Relaxed surfaces of CaHf3N4 (Cmmm)

Miller indices refer to the conventional cell with roughly a = 9.2 Å, b = 6.5 Å, c = 3.3 Å. A slab's termination, or an adsorbate's site, needn't be the most stable one. Unless it was free, the lattice is the bulk crystal's, which may come from another functional.

A (100) slab (3 Ca, 9 Hf and 12 N atoms), relaxed in r2SCAN with the first 8 atoms held:
24
Lattice="3.2291 0 0 0 6.5331 0 0 0 26.5482" pbc="T T F"
N 0 3.267 12.095
N 0 0 12.228
Hf 1.615 1.633 12.161
Hf 1.615 4.9 12.161
Hf 0 0 14.454
N 1.615 1.509 14.454
Ca 0 3.267 14.454
N 1.615 5.024 14.454
N 0 0 7.501
N 0 3.267 7.56
Hf 1.615 1.642 7.715
Hf 1.615 4.891 7.715
N 1.615 1.737 9.846
N 1.615 4.797 9.846
Ca 0 0 9.9
Hf 0 3.267 9.867
N 0 0 16.748
Hf 1.615 1.561 16.732
Hf 1.615 4.972 16.732
N 0 3.267 16.826
Hf 0 3.267 18.883
N 1.615 1.791 18.963
N 1.615 4.742 18.963
Ca 0 0 19.203

A (021) slab (5 Ca, 15 Hf and 20 N atoms), relaxed in r2SCAN:
40
Lattice="6.4898 0 0 0.012 6.4898 0 0 0 24.3801" pbc="T T F"
Ca 3.287 3.281 7.348
N 1.581 1.578 7.507
N 4.973 1.6 7.647
N 1.609 4.97 7.647
N 4.983 4.974 7.626
Hf 0.048 0.048 7.709
Hf 3.279 0.042 7.766
Hf 0.048 3.279 7.766
N 6.493 6.481 9.776
N 3.34 0.018 9.89
Ca 1.686 1.682 9.925
Hf 4.885 1.72 9.904
N 0.024 3.34 9.89
N 3.36 3.354 9.935
Hf 1.729 4.882 9.904
Hf 4.912 4.903 9.892
N 4.89 4.881 12.095
Ca 0.075 0.075 12.19
Hf 3.32 0.075 12.19
N 4.901 1.741 12.19
Hf 0.081 3.32 12.19
Hf 3.326 3.32 12.19
N 1.751 4.898 12.19
N 1.761 1.758 12.285
N 3.291 3.285 14.445
N 3.3 0.132 14.49
Hf 1.739 1.736 14.488
Hf 4.923 1.758 14.476
N 0.138 3.299 14.49
Hf 1.767 4.919 14.476
Ca 4.966 4.957 14.455
N 0.159 0.158 14.604
Hf 3.361 0.107 16.615
Hf 0.113 3.361 16.615
Hf 0.102 0.101 16.671
N 5.042 1.669 16.733
N 1.679 5.039 16.733
N 1.669 1.666 16.754
N 5.071 5.061 16.873
Ca 3.364 3.358 17.032
